Relaxed structures from a DFT study of an adlayer of cod on Rh(111)

They can include metastable forms and reference structures, such as a clean host or a free molecule. Learned potentials proposed many of the starting structures, and made any amorphous part.

A slab (C8H12Rh100), relaxed in rev-vdW-DF2 with the first 50 atoms held:
120
Lattice="13.4753 0 0 -6.7377 11.67 0 0 0 27.5" pbc="T T F"
Rh 0 1.556 6
Rh 2.695 1.556 6
Rh 5.39 1.556 6
Rh 8.085 1.556 6
Rh 10.78 1.556 6
Rh -1.347 3.89 6
Rh 1.348 3.89 6
Rh 4.043 3.89 6
Rh 6.738 3.89 6
Rh 9.433 3.89 6
Rh -2.695 6.224 6
Rh 0 6.224 6
Rh 2.695 6.224 6
Rh 5.39 6.224 6
Rh 8.085 6.224 6
Rh -4.043 8.558 6
Rh -1.347 8.558 6
Rh 1.348 8.558 6
Rh 4.043 8.558 6
Rh 6.738 8.558 6
Rh -5.39 10.892 6
Rh -2.695 10.892 6
Rh 0 10.892 6
Rh 2.695 10.892 6
Rh 5.39 10.892 6
Rh 1.348 0.778 8.2
Rh 4.043 0.778 8.2
Rh 6.738 0.778 8.2
Rh 9.433 0.778 8.2
Rh 12.128 0.778 8.2
Rh 0 3.112 8.2
Rh 2.695 3.112 8.2
Rh 5.39 3.112 8.2
Rh 8.085 3.112 8.2
Rh 10.78 3.112 8.2
Rh -1.347 5.446 8.2
Rh 1.348 5.446 8.2
Rh 4.043 5.446 8.2
Rh 6.738 5.446 8.2
Rh 9.433 5.446 8.2
Rh -2.695 7.78 8.2
Rh 0 7.78 8.2
Rh 2.695 7.78 8.2
Rh 5.39 7.78 8.2
Rh 8.085 7.78 8.2
Rh -4.043 10.114 8.2
Rh -1.347 10.114 8.2
Rh 1.348 10.114 8.2
Rh 4.043 10.114 8.2
Rh 6.738 10.114 8.2
Rh -0.001 0.02 10.378
Rh 2.691 0.002 10.352
Rh 5.39 0 10.357
Rh 8.087 0 10.357
Rh 10.786 0.01 10.36
Rh -1.334 2.348 10.397
Rh 1.34 2.339 10.373
Rh 4.039 2.337 10.352
Rh 6.738 2.335 10.356
Rh 9.442 2.334 10.355
Rh -0.005 4.649 10.397
Rh -2.684 4.662 10.372
Rh 2.678 4.659 10.378
Rh 5.381 4.669 10.358
Rh 8.089 4.666 10.365
Rh -4.039 7 10.365
Rh -1.343 6.994 10.355
Rh 1.342 6.992 10.36
Rh 4.037 6.998 10.359
Rh 6.734 7.004 10.356
Rh -5.395 9.344 10.358
Rh -2.696 9.335 10.356
Rh 0.001 9.334 10.357
Rh 2.696 9.335 10.355
Rh 5.391 9.343 10.359
Rh 2.728 1.537 12.497
Rh 8.076 1.548 12.525
Rh 10.769 1.52 12.525
Rh 5.397 1.556 12.525
Rh 4.046 3.891 12.525
Rh 6.726 3.89 12.529
Rh 9.386 3.891 12.514
Rh 2.704 6.231 12.53
Rh 5.391 6.226 12.528
Rh 8.07 6.233 12.528
Rh -2.719 6.264 12.514
Rh 0.026 6.252 12.524
Rh -4.048 8.568 12.529
Rh -1.346 8.57 12.525
Rh 1.354 8.566 12.526
Rh 4.045 8.557 12.53
Rh 6.736 8.557 12.528
Rh -5.39 10.888 12.525
Rh -2.692 10.886 12.525
Rh 0.002 10.891 12.526
Rh 2.692 10.883 12.526
Rh 5.389 10.882 12.53
Rh 0.004 1.568 12.65
Rh 1.34 3.88 12.649
Rh -1.401 3.921 12.759
H 10.083 3.785 14.627
H -2.278 5.716 14.626
C 0.469 1.984 14.696
C 1.213 3.272 14.695
C 11.181 3.619 14.72
C -1.584 4.848 14.719
H 1.184 1.145 14.784
H 10.875 1.525 14.761
H 2.298 3.072 14.783
H 0.076 6.16 14.759
C 11.407 2.289 15.387
C -0.319 5.318 15.385
C -0.665 1.761 15.683
C 0.84 4.368 15.681
H 12.707 0.674 15.834
H 1.73 5.001 15.83
H 10.823 2.294 16.33
H -0.615 5.822 16.328
H -0.337 2.165 16.661
H 0.655 3.883 16.66

A slab (C8H12Rh100), relaxed in rev-vdW-DF2 with the first 50 atoms held:
120
Lattice="13.4753 0 0 -6.7377 11.67 0 0 0 27.5" pbc="T T F"
Rh 0 1.556 6
Rh 2.695 1.556 6
Rh 5.39 1.556 6
Rh 8.085 1.556 6
Rh 10.78 1.556 6
Rh -1.347 3.89 6
Rh 1.348 3.89 6
Rh 4.043 3.89 6
Rh 6.738 3.89 6
Rh 9.433 3.89 6
Rh -2.695 6.224 6
Rh 0 6.224 6
Rh 2.695 6.224 6
Rh 5.39 6.224 6
Rh 8.085 6.224 6
Rh -4.043 8.558 6
Rh -1.347 8.558 6
Rh 1.348 8.558 6
Rh 4.043 8.558 6
Rh 6.738 8.558 6
Rh -5.39 10.892 6
Rh -2.695 10.892 6
Rh 0 10.892 6
Rh 2.695 10.892 6
Rh 5.39 10.892 6
Rh 1.348 0.778 8.2
Rh 4.043 0.778 8.2
Rh 6.738 0.778 8.2
Rh 9.433 0.778 8.2
Rh 12.128 0.778 8.2
Rh 0 3.112 8.2
Rh 2.695 3.112 8.2
Rh 5.39 3.112 8.2
Rh 8.085 3.112 8.2
Rh 10.78 3.112 8.2
Rh -1.347 5.446 8.2
Rh 1.348 5.446 8.2
Rh 4.043 5.446 8.2
Rh 6.738 5.446 8.2
Rh 9.433 5.446 8.2
Rh -2.695 7.78 8.2
Rh 0 7.78 8.2
Rh 2.695 7.78 8.2
Rh 5.39 7.78 8.2
Rh 8.085 7.78 8.2
Rh -4.043 10.114 8.2
Rh -1.347 10.114 8.2
Rh 1.348 10.114 8.2
Rh 4.043 10.114 8.2
Rh 6.738 10.114 8.2
Rh 8.084 4.665 10.349
Rh -2.69 9.338 10.35
Rh 0 0 10.355
Rh 5.405 0 10.366
Rh 8.067 0.01 10.425
Rh 10.771 0.002 10.355
Rh 1.349 2.334 10.354
Rh 4.053 2.33 10.364
Rh 6.75 2.323 10.382
Rh 9.417 2.328 10.376
Rh 12.118 2.328 10.365
Rh 0.001 4.668 10.354
Rh 2.697 4.667 10.357
Rh 5.396 4.661 10.361
Rh 10.779 4.665 10.353
Rh -4.041 7.001 10.355
Rh -1.344 7.005 10.352
Rh 1.347 7.01 10.36
Rh 4.042 7.001 10.356
Rh 6.737 7.002 10.358
Rh -5.389 9.336 10.359
Rh 2.69 9.348 10.363
Rh 5.387 9.337 10.356
Rh 0.001 9.357 10.384
Rh -4.032 11.667 10.364
Rh 0.009 1.555 12.527
Rh 2.684 1.561 12.523
Rh 5.381 1.575 12.524
Rh 10.812 1.576 12.519
Rh -1.336 3.897 12.526
Rh 1.351 3.889 12.528
Rh 4.038 3.898 12.526
Rh 6.744 3.907 12.523
Rh 9.445 3.925 12.509
Rh -2.691 6.224 12.527
Rh 0.003 6.216 12.526
Rh 2.698 6.219 12.528
Rh 5.394 6.222 12.528
Rh 8.088 6.229 12.525
Rh -1.357 8.527 12.51
Rh 1.355 8.531 12.525
Rh 4.057 8.542 12.526
Rh -4.044 8.551 12.524
Rh 6.741 8.556 12.528
Rh -5.391 10.891 12.527
Rh -2.714 10.879 12.517
Rh 2.711 10.854 12.528
Rh 5.41 10.884 12.52
Rh 8.117 1.562 12.79
Rh -0.012 10.876 12.799
H 5.019 1.61 14.514
H 3.095 10.851 14.508
H 10.051 1.727 14.649
C 9.068 1.21 14.706
H -1.941 10.736 14.671
C -0.959 11.25 14.722
C 7.973 2.095 14.898
H 8.258 3.156 14.911
H -0.15 9.305 14.932
C 0.137 10.365 14.909
C 2.515 11.484 15.249
C 5.597 0.98 15.257
C 6.762 1.825 15.771
C 1.354 10.641 15.773
H 6.325 2.804 16.024
H 1.793 9.662 16.026
H 4.852 0.905 16.076
H 3.264 11.563 16.064
H 7.121 1.406 16.728
H 1 11.063 16.729

A slab (C8H12Rh100), relaxed in rev-vdW-DF2 with the first 50 atoms held:
120
Lattice="13.4753 0 0 -6.7377 11.67 0 0 0 27.5" pbc="T T F"
Rh 0 1.556 6
Rh 2.695 1.556 6
Rh 5.39 1.556 6
Rh 8.085 1.556 6
Rh 10.78 1.556 6
Rh -1.347 3.89 6
Rh 1.348 3.89 6
Rh 4.043 3.89 6
Rh 6.738 3.89 6
Rh 9.433 3.89 6
Rh -2.695 6.224 6
Rh 0 6.224 6
Rh 2.695 6.224 6
Rh 5.39 6.224 6
Rh 8.085 6.224 6
Rh -4.043 8.558 6
Rh -1.347 8.558 6
Rh 1.348 8.558 6
Rh 4.043 8.558 6
Rh 6.738 8.558 6
Rh -5.39 10.892 6
Rh -2.695 10.892 6
Rh 0 10.892 6
Rh 2.695 10.892 6
Rh 5.39 10.892 6
Rh 1.348 0.778 8.2
Rh 4.043 0.778 8.2
Rh 6.738 0.778 8.2
Rh 9.433 0.778 8.2
Rh 12.128 0.778 8.2
Rh 0 3.112 8.2
Rh 2.695 3.112 8.2
Rh 5.39 3.112 8.2
Rh 8.085 3.112 8.2
Rh 10.78 3.112 8.2
Rh -1.347 5.446 8.2
Rh 1.348 5.446 8.2
Rh 4.043 5.446 8.2
Rh 6.738 5.446 8.2
Rh 9.433 5.446 8.2
Rh -2.695 7.78 8.2
Rh 0 7.78 8.2
Rh 2.695 7.78 8.2
Rh 5.39 7.78 8.2
Rh 8.085 7.78 8.2
Rh -4.043 10.114 8.2
Rh -1.347 10.114 8.2
Rh 1.348 10.114 8.2
Rh 4.043 10.114 8.2
Rh 6.738 10.114 8.2
Rh 0.006 0.01 10.36
Rh 2.694 0.019 10.378
Rh 5.386 0.002 10.352
Rh 8.085 0 10.357
Rh 10.782 0 10.357
Rh -1.339 2.334 10.355
Rh 1.361 2.348 10.397
Rh 4.035 2.338 10.373
Rh 6.734 2.337 10.352
Rh 9.433 2.335 10.356
Rh 2.69 4.649 10.397
Rh -2.691 4.666 10.365
Rh 0.012 4.662 10.372
Rh 5.373 4.658 10.378
Rh 8.076 4.668 10.358
Rh -1.344 7 10.365
Rh 1.353 6.994 10.355
Rh 4.037 6.991 10.36
Rh 6.732 6.998 10.359
Rh 9.429 7.004 10.356
Rh -5.389 9.342 10.359
Rh -2.7 9.344 10.358
Rh 0 9.335 10.356
Rh 2.696 9.334 10.357
Rh 5.391 9.335 10.355
Rh -0.011 1.519 12.525
Rh 5.423 1.536 12.497
Rh 10.77 1.548 12.525
Rh 8.092 1.556 12.525
Rh -1.393 3.891 12.514
Rh 6.741 3.891 12.525
Rh 9.421 3.89 12.53
Rh -2.71 6.232 12.528
Rh 5.398 6.229 12.53
Rh 8.086 6.226 12.528
Rh -0.023 6.264 12.513
Rh 2.721 6.251 12.524
Rh -4.044 8.556 12.528
Rh -1.353 8.568 12.529
Rh 1.35 8.57 12.525
Rh 4.049 8.565 12.526
Rh 6.739 8.556 12.53
Rh -5.392 10.88 12.53
Rh -2.694 10.887 12.525
Rh 0.004 10.886 12.525
Rh 2.697 10.891 12.526
Rh 5.387 10.883 12.526
Rh 2.699 1.566 12.647
Rh 4.034 3.878 12.652
Rh 1.295 3.921 12.758
H -0.699 3.794 14.625
H 0.431 5.716 14.631
H 0.086 1.524 14.745
C 3.154 1.969 14.695
C 3.907 3.252 14.695
C 0.398 3.619 14.717
C 1.118 4.843 14.723
H 3.863 1.125 14.786
H 4.99 3.045 14.781
H 2.782 6.147 14.773
C 0.616 2.285 15.377
C 2.384 5.302 15.393
C 2.015 1.752 15.68
C 3.542 4.348 15.685
H 1.908 0.666 15.832
H 4.434 4.977 15.832
H 0.025 2.284 16.316
H 2.089 5.8 16.339
H 2.341 2.158 16.657
H 3.358 3.86 16.663

A slab (C8H12Rh100), relaxed in rev-vdW-DF2 with the first 50 atoms held:
120
Lattice="13.4753 0 0 -6.7377 11.67 0 0 0 27.5" pbc="T T F"
Rh 0 1.556 6
Rh 2.695 1.556 6
Rh 5.39 1.556 6
Rh 8.085 1.556 6
Rh 10.78 1.556 6
Rh -1.347 3.89 6
Rh 1.348 3.89 6
Rh 4.043 3.89 6
Rh 6.738 3.89 6
Rh 9.433 3.89 6
Rh -2.695 6.224 6
Rh 0 6.224 6
Rh 2.695 6.224 6
Rh 5.39 6.224 6
Rh 8.085 6.224 6
Rh -4.043 8.558 6
Rh -1.347 8.558 6
Rh 1.348 8.558 6
Rh 4.043 8.558 6
Rh 6.738 8.558 6
Rh -5.39 10.892 6
Rh -2.695 10.892 6
Rh 0 10.892 6
Rh 2.695 10.892 6
Rh 5.39 10.892 6
Rh 1.348 0.778 8.2
Rh 4.043 0.778 8.2
Rh 6.738 0.778 8.2
Rh 9.433 0.778 8.2
Rh 12.128 0.778 8.2
Rh 0 3.112 8.2
Rh 2.695 3.112 8.2
Rh 5.39 3.112 8.2
Rh 8.085 3.112 8.2
Rh 10.78 3.112 8.2
Rh -1.347 5.446 8.2
Rh 1.348 5.446 8.2
Rh 4.043 5.446 8.2
Rh 6.738 5.446 8.2
Rh 9.433 5.446 8.2
Rh -2.695 7.78 8.2
Rh 0 7.78 8.2
Rh 2.695 7.78 8.2
Rh 5.39 7.78 8.2
Rh 8.085 7.78 8.2
Rh -4.043 10.114 8.2
Rh -1.347 10.114 8.2
Rh 1.348 10.114 8.2
Rh 4.043 10.114 8.2
Rh 6.738 10.114 8.2
Rh 8.095 0.001 10.357
Rh -1.342 2.326 10.363
Rh 1.346 2.326 10.36
Rh 4.043 2.33 10.359
Rh 6.743 2.337 10.357
Rh 9.44 2.331 10.361
Rh -2.696 4.67 10.361
Rh 0 4.667 10.359
Rh 2.696 4.667 10.357
Rh 5.396 4.673 10.357
Rh 8.089 4.679 10.365
Rh -4.048 7.013 10.37
Rh -1.354 7.005 10.358
Rh 1.347 7.004 10.357
Rh 4.046 7.001 10.351
Rh 6.739 7.018 10.38
Rh -2.709 9.335 10.365
Rh -0.005 9.337 10.359
Rh 2.703 9.336 10.361
Rh 5.401 9.336 10.373
Rh 8.078 9.332 10.386
Rh -4.061 11.658 10.373
Rh -1.353 11.664 10.364
Rh 4.06 11.664 10.373
Rh 6.741 11.652 10.385
Rh 0.017 1.575 12.532
Rh 2.71 1.589 12.527
Rh 5.41 1.568 12.527
Rh 8.094 1.558 12.53
Rh 10.788 1.561 12.527
Rh -1.344 3.892 12.533
Rh 1.352 3.897 12.529
Rh 4.051 3.891 12.528
Rh 6.745 3.886 12.53
Rh 9.439 3.886 12.535
Rh -2.685 6.221 12.525
Rh 0.002 6.225 12.526
Rh 2.694 6.218 12.524
Rh 5.387 6.205 12.524
Rh 8.088 6.214 12.534
Rh 4.008 8.541 12.509
Rh -1.338 8.556 12.525
Rh 1.339 8.559 12.529
Rh -2.652 10.931 12.511
Rh 0.021 10.895 12.529
Rh 2.698 10.893 12.526
Rh -4.061 8.555 12.603
Rh 5.43 10.898 12.62
Rh 6.708 8.551 12.662
Rh -5.34 10.901 12.655
H 5.069 8.371 14.646
C -4.535 10.507 14.609
H -3.558 11.052 14.567
C 6.034 8.923 14.67
C -4.245 9.057 14.659
C 5.758 10.369 14.67
H -3.166 8.869 14.828
H 4.676 10.579 14.806
H 8.54 7.068 15.007
H -0.358 0.697 15.067
C 8.423 8.066 15.476
C 6.563 11.361 15.489
C 6.928 8.308 15.745
C -5.392 11.177 15.686
H 1.762 0.512 15.854
H 6.498 7.329 16.009
H -4.552 7.965 16.461
H 6.103 11.395 16.498
H 6.822 8.935 16.649
H -5.215 10.617 16.622

A slab (C8H12Rh100), relaxed in rev-vdW-DF2 with the first 50 atoms held:
120
Lattice="13.4753 0 0 -6.7377 11.67 0 0 0 27.5" pbc="T T F"
Rh 0 1.556 6
Rh 2.695 1.556 6
Rh 5.39 1.556 6
Rh 8.085 1.556 6
Rh 10.78 1.556 6
Rh -1.347 3.89 6
Rh 1.348 3.89 6
Rh 4.043 3.89 6
Rh 6.738 3.89 6
Rh 9.433 3.89 6
Rh -2.695 6.224 6
Rh 0 6.224 6
Rh 2.695 6.224 6
Rh 5.39 6.224 6
Rh 8.085 6.224 6
Rh -4.043 8.558 6
Rh -1.347 8.558 6
Rh 1.348 8.558 6
Rh 4.043 8.558 6
Rh 6.738 8.558 6
Rh -5.39 10.892 6
Rh -2.695 10.892 6
Rh 0 10.892 6
Rh 2.695 10.892 6
Rh 5.39 10.892 6
Rh 1.348 0.778 8.2
Rh 4.043 0.778 8.2
Rh 6.738 0.778 8.2
Rh 9.433 0.778 8.2
Rh 12.128 0.778 8.2
Rh 0 3.112 8.2
Rh 2.695 3.112 8.2
Rh 5.39 3.112 8.2
Rh 8.085 3.112 8.2
Rh 10.78 3.112 8.2
Rh -1.347 5.446 8.2
Rh 1.348 5.446 8.2
Rh 4.043 5.446 8.2
Rh 6.738 5.446 8.2
Rh 9.433 5.446 8.2
Rh -2.695 7.78 8.2
Rh 0 7.78 8.2
Rh 2.695 7.78 8.2
Rh 5.39 7.78 8.2
Rh 8.085 7.78 8.2
Rh -4.043 10.114 8.2
Rh -1.347 10.114 8.2
Rh 1.348 10.114 8.2
Rh 4.043 10.114 8.2
Rh 6.738 10.114 8.2
Rh 2.689 0.001 10.36
Rh 5.399 0.001 10.362
Rh 10.775 -0.001 10.387
Rh 1.327 2.323 10.385
Rh 4.045 2.333 10.359
Rh 6.757 2.325 10.384
Rh 9.454 2.324 10.373
Rh 12.105 2.323 10.379
Rh -2.694 4.667 10.352
Rh -0.003 4.663 10.358
Rh 2.693 4.668 10.357
Rh 5.394 4.668 10.358
Rh 8.09 4.662 10.36
Rh -4.044 7.005 10.357
Rh -1.346 7.004 10.357
Rh 1.35 7.005 10.358
Rh 4.044 7.01 10.362
Rh 6.736 7.005 10.358
Rh -2.695 9.339 10.359
Rh 0.005 9.339 10.354
Rh 2.697 9.345 10.37
Rh 5.386 9.346 10.368
Rh 8.08 9.339 10.355
Rh 1.361 11.667 10.367
Rh 6.724 11.668 10.364
Rh 0.001 1.608 12.546
Rh 2.703 1.561 12.53
Rh 5.39 1.561 12.529
Rh -1.357 3.931 12.527
Rh 1.358 3.91 12.528
Rh 4.045 3.895 12.529
Rh 6.732 3.909 12.526
Rh 9.456 3.933 12.521
Rh -2.692 6.241 12.527
Rh 0.002 6.226 12.53
Rh 2.697 6.222 12.53
Rh 5.392 6.224 12.531
Rh 8.088 6.227 12.531
Rh 1.34 8.547 12.526
Rh 4.043 8.546 12.528
Rh 6.748 8.548 12.521
Rh -4.04 8.564 12.525
Rh -1.346 8.562 12.525
Rh -5.371 10.887 12.518
Rh -2.692 10.9 12.529
Rh -0.016 10.882 12.52
Rh 8.097 1.603 12.55
Rh 2.695 10.853 12.635
Rh 5.395 10.876 12.587
Rh 10.783 1.52 12.837
H -0.336 1.617 14.442
H 8.252 1.631 14.371
C 9.336 1.193 14.478
C 12.104 1.136 14.563
C 5.568 11.34 14.633
H 6.643 11.092 14.743
C 2.457 11.398 14.664
H 1.389 11.125 14.778
H 4.893 9.397 15.148
H 9.721 3.132 15.298
C 4.76 10.426 15.53
C 9.932 2.084 15.568
C 11.451 1.896 15.729
C 3.26 10.693 15.738
H -1.55 2.887 15.806
H 2.774 9.726 15.939
H 9.405 1.891 16.523
H 5.247 10.42 16.527
H 11.687 1.359 16.665
H 3.129 11.288 16.664

A slab (C16H24Rh100), relaxed in rev-vdW-DF2 with the first 50 atoms held:
140
Lattice="13.4753 0 0 -6.7377 11.67 0 0 0 27.5" pbc="T T F"
Rh 0 1.556 6
Rh 2.695 1.556 6
Rh 5.39 1.556 6
Rh 8.085 1.556 6
Rh 10.78 1.556 6
Rh -1.347 3.89 6
Rh 1.348 3.89 6
Rh 4.043 3.89 6
Rh 6.738 3.89 6
Rh 9.433 3.89 6
Rh -2.695 6.224 6
Rh 0 6.224 6
Rh 2.695 6.224 6
Rh 5.39 6.224 6
Rh 8.085 6.224 6
Rh -4.043 8.558 6
Rh -1.347 8.558 6
Rh 1.348 8.558 6
Rh 4.043 8.558 6
Rh 6.738 8.558 6
Rh -5.39 10.892 6
Rh -2.695 10.892 6
Rh 0 10.892 6
Rh 2.695 10.892 6
Rh 5.39 10.892 6
Rh 1.348 0.778 8.2
Rh 4.043 0.778 8.2
Rh 6.738 0.778 8.2
Rh 9.433 0.778 8.2
Rh 12.128 0.778 8.2
Rh 0 3.112 8.2
Rh 2.695 3.112 8.2
Rh 5.39 3.112 8.2
Rh 8.085 3.112 8.2
Rh 10.78 3.112 8.2
Rh -1.347 5.446 8.2
Rh 1.348 5.446 8.2
Rh 4.043 5.446 8.2
Rh 6.738 5.446 8.2
Rh 9.433 5.446 8.2
Rh -2.695 7.78 8.2
Rh 0 7.78 8.2
Rh 2.695 7.78 8.2
Rh 5.39 7.78 8.2
Rh 8.085 7.78 8.2
Rh -4.043 10.114 8.2
Rh -1.347 10.114 8.2
Rh 1.348 10.114 8.2
Rh 4.043 10.114 8.2
Rh 6.738 10.114 8.2
Rh 4.045 2.327 10.348
Rh 6.735 2.327 10.348
Rh -5.391 9.345 10.349
Rh 2.686 9.332 10.349
Rh 0.009 0.02 10.374
Rh 10.784 0.006 10.358
Rh 1.343 2.336 10.371
Rh 9.439 2.332 10.356
Rh -1.33 2.352 10.392
Rh -2.676 4.669 10.37
Rh -0.007 4.655 10.398
Rh 2.676 4.658 10.375
Rh 5.381 4.667 10.353
Rh 8.091 4.666 10.357
Rh -4.034 7.001 10.352
Rh -1.342 7.014 10.374
Rh 1.337 7 10.358
Rh 4.035 6.997 10.355
Rh 6.735 7.004 10.353
Rh -2.684 9.337 10.368
Rh -0.015 9.349 10.401
Rh 5.391 9.342 10.354
Rh -1.338 11.65 10.392
Rh -4.029 11.662 10.365
Rh 1.339 11.663 10.37
Rh 2.726 1.544 12.484
Rh 10.786 1.53 12.517
Rh 5.38 1.585 12.512
Rh 8.104 1.594 12.507
Rh 4.046 3.901 12.519
Rh 6.733 3.904 12.522
Rh 9.402 3.905 12.51
Rh 0.022 6.241 12.522
Rh 2.706 6.221 12.527
Rh 5.391 6.225 12.524
Rh 8.071 6.225 12.522
Rh -2.715 6.258 12.508
Rh -4.08 8.541 12.497
Rh 1.361 8.534 12.518
Rh 4.052 8.549 12.525
Rh 6.73 8.555 12.523
Rh -5.392 10.885 12.514
Rh 2.736 10.884 12.507
Rh 5.397 10.878 12.527
Rh 0.008 1.558 12.639
Rh -2.689 10.88 12.631
Rh 1.344 3.869 12.66
Rh -1.354 8.581 12.682
Rh -1.386 3.916 12.791
Rh 0.055 10.925 12.78
H 7.631 1.054 14.633
C 6.938 0.188 14.737
C 0.506 1.886 14.681
H 2.362 2.933 14.744
C 1.279 3.16 14.683
H 10.155 3.754 14.677
H -2.151 5.661 14.702
C -1.868 9.045 14.719
C -2.626 10.328 14.679
H 2.006 10.782 14.656
H 1.204 1.029 14.756
H 10.917 1.476 14.771
H 5.332 1.55 14.781
C 11.246 3.566 14.767
C -1.488 4.775 14.787
H -2.583 8.206 14.811
H 1.141 8.524 14.823
H -3.71 10.12 14.766
C 0.909 10.628 14.755
H 0.185 6.049 14.863
C 5.674 0.679 15.395
C 11.459 2.222 15.407
C 0.655 9.316 15.444
C -0.209 5.195 15.463
C -2.278 11.449 15.645
H 3.584 0.449 15.704
C -0.618 1.671 15.684
C 0.953 4.232 15.707
H 12.741 0.584 15.823
H 1.852 4.856 15.839
C -0.77 8.877 15.761
H -0.718 7.814 16.033
H 5.969 1.145 16.358
H 10.885 2.22 16.357
H -0.492 5.646 16.437
H 1.244 9.318 16.385
H -0.273 2.062 16.662
H 0.796 3.725 16.68
H -1.097 9.397 16.682
H -2.187 11.001 16.654

A slab (C16H24Rh100), relaxed in rev-vdW-DF2 with the first 50 atoms held:
140
Lattice="13.4753 0 0 -6.7377 11.67 0 0 0 27.5" pbc="T T F"
Rh 0 1.556 6
Rh 2.695 1.556 6
Rh 5.39 1.556 6
Rh 8.085 1.556 6
Rh 10.78 1.556 6
Rh -1.347 3.89 6
Rh 1.348 3.89 6
Rh 4.043 3.89 6
Rh 6.738 3.89 6
Rh 9.433 3.89 6
Rh -2.695 6.224 6
Rh 0 6.224 6
Rh 2.695 6.224 6
Rh 5.39 6.224 6
Rh 8.085 6.224 6
Rh -4.043 8.558 6
Rh -1.347 8.558 6
Rh 1.348 8.558 6
Rh 4.043 8.558 6
Rh 6.738 8.558 6
Rh -5.39 10.892 6
Rh -2.695 10.892 6
Rh 0 10.892 6
Rh 2.695 10.892 6
Rh 5.39 10.892 6
Rh 1.348 0.778 8.2
Rh 4.043 0.778 8.2
Rh 6.738 0.778 8.2
Rh 9.433 0.778 8.2
Rh 12.128 0.778 8.2
Rh 0 3.112 8.2
Rh 2.695 3.112 8.2
Rh 5.39 3.112 8.2
Rh 8.085 3.112 8.2
Rh 10.78 3.112 8.2
Rh -1.347 5.446 8.2
Rh 1.348 5.446 8.2
Rh 4.043 5.446 8.2
Rh 6.738 5.446 8.2
Rh 9.433 5.446 8.2
Rh -2.695 7.78 8.2
Rh 0 7.78 8.2
Rh 2.695 7.78 8.2
Rh 5.39 7.78 8.2
Rh 8.085 7.78 8.2
Rh -4.043 10.114 8.2
Rh -1.347 10.114 8.2
Rh 1.348 10.114 8.2
Rh 4.043 10.114 8.2
Rh 6.738 10.114 8.2
Rh 10.777 0.002 10.347
Rh -2.698 4.675 10.343
Rh 0 4.671 10.348
Rh 2.699 4.668 10.343
Rh 5.393 9.329 10.348
Rh 8.083 9.325 10.348
Rh -6.733 11.669 10.349
Rh -1.348 2.335 10.353
Rh 1.357 2.329 10.36
Rh 4.049 2.335 10.352
Rh 6.732 2.334 10.361
Rh 9.426 2.34 10.36
Rh 5.395 4.683 10.38
Rh 8.08 4.684 10.367
Rh -1.352 7.015 10.352
Rh 1.349 7.015 10.357
Rh 4.057 6.991 10.372
Rh 6.739 6.984 10.418
Rh 9.418 7.003 10.384
Rh -2.697 9.347 10.383
Rh 2.7 9.335 10.353
Rh -0.008 9.352 10.364
Rh -4.026 11.658 10.37
Rh -1.348 11.652 10.417
Rh 1.329 11.663 10.377
Rh -0.006 1.562 12.523
Rh 2.67 1.573 12.512
Rh 5.41 1.581 12.519
Rh 8.104 1.565 12.52
Rh 10.788 1.559 12.523
Rh -1.341 3.889 12.52
Rh 1.341 3.891 12.521
Rh 4.024 3.9 12.516
Rh 6.734 3.886 12.516
Rh 9.456 3.882 12.51
Rh -2.67 6.217 12.502
Rh 0 6.211 12.52
Rh 2.666 6.21 12.502
Rh -1.352 8.538 12.518
Rh 1.359 8.548 12.51
Rh -4.041 8.572 12.522
Rh 4.024 8.573 12.508
Rh 6.756 8.588 12.52
Rh -5.413 10.9 12.501
Rh 2.722 10.905 12.502
Rh 5.388 10.913 12.517
Rh 5.378 6.244 12.804
Rh 8.103 6.224 12.815
Rh -2.705 10.914 12.807
Rh 0.016 10.889 12.807
H 6.507 8.945 14.531
H 5.149 1.907 14.559
H 6.962 3.576 14.581
H -1.137 8.207 14.553
C 3.837 0.208 14.734
H 2.888 0.78 14.676
H 9.224 4.698 14.696
C 5.179 7.242 14.717
H 4.228 7.813 14.653
H 1.143 9.331 14.669
C 0.196 9.906 14.731
C 8.278 5.273 14.752
H 3.939 5.534 14.915
C 4.993 5.845 14.908
C 8.46 6.672 14.915
H -3.961 6.983 14.923
H -4.136 10.168 14.912
C -3.082 10.479 14.909
C 0.386 11.304 14.91
H 1.441 11.612 14.922
C 4.931 1.082 15.297
C 7.181 4.402 15.317
C 6.27 8.124 15.272
C -0.898 9.029 15.29
C 6.266 0.524 15.792
C 5.846 4.966 15.804
C 7.595 7.563 15.789
C -2.222 9.598 15.798
H 6.879 1.406 16.045
H 4.476 1.648 16.138
H 5.232 4.088 16.068
H -0.443 8.449 16.119
H 8.2 8.445 16.057
H -2.83 8.721 16.075
H 5.812 8.712 16.095
H 7.634 3.841 16.163
H 7.419 7.033 16.742
H -2.048 10.14 16.745
H -0.629 11.666 16.749
H 6.004 5.505 16.755
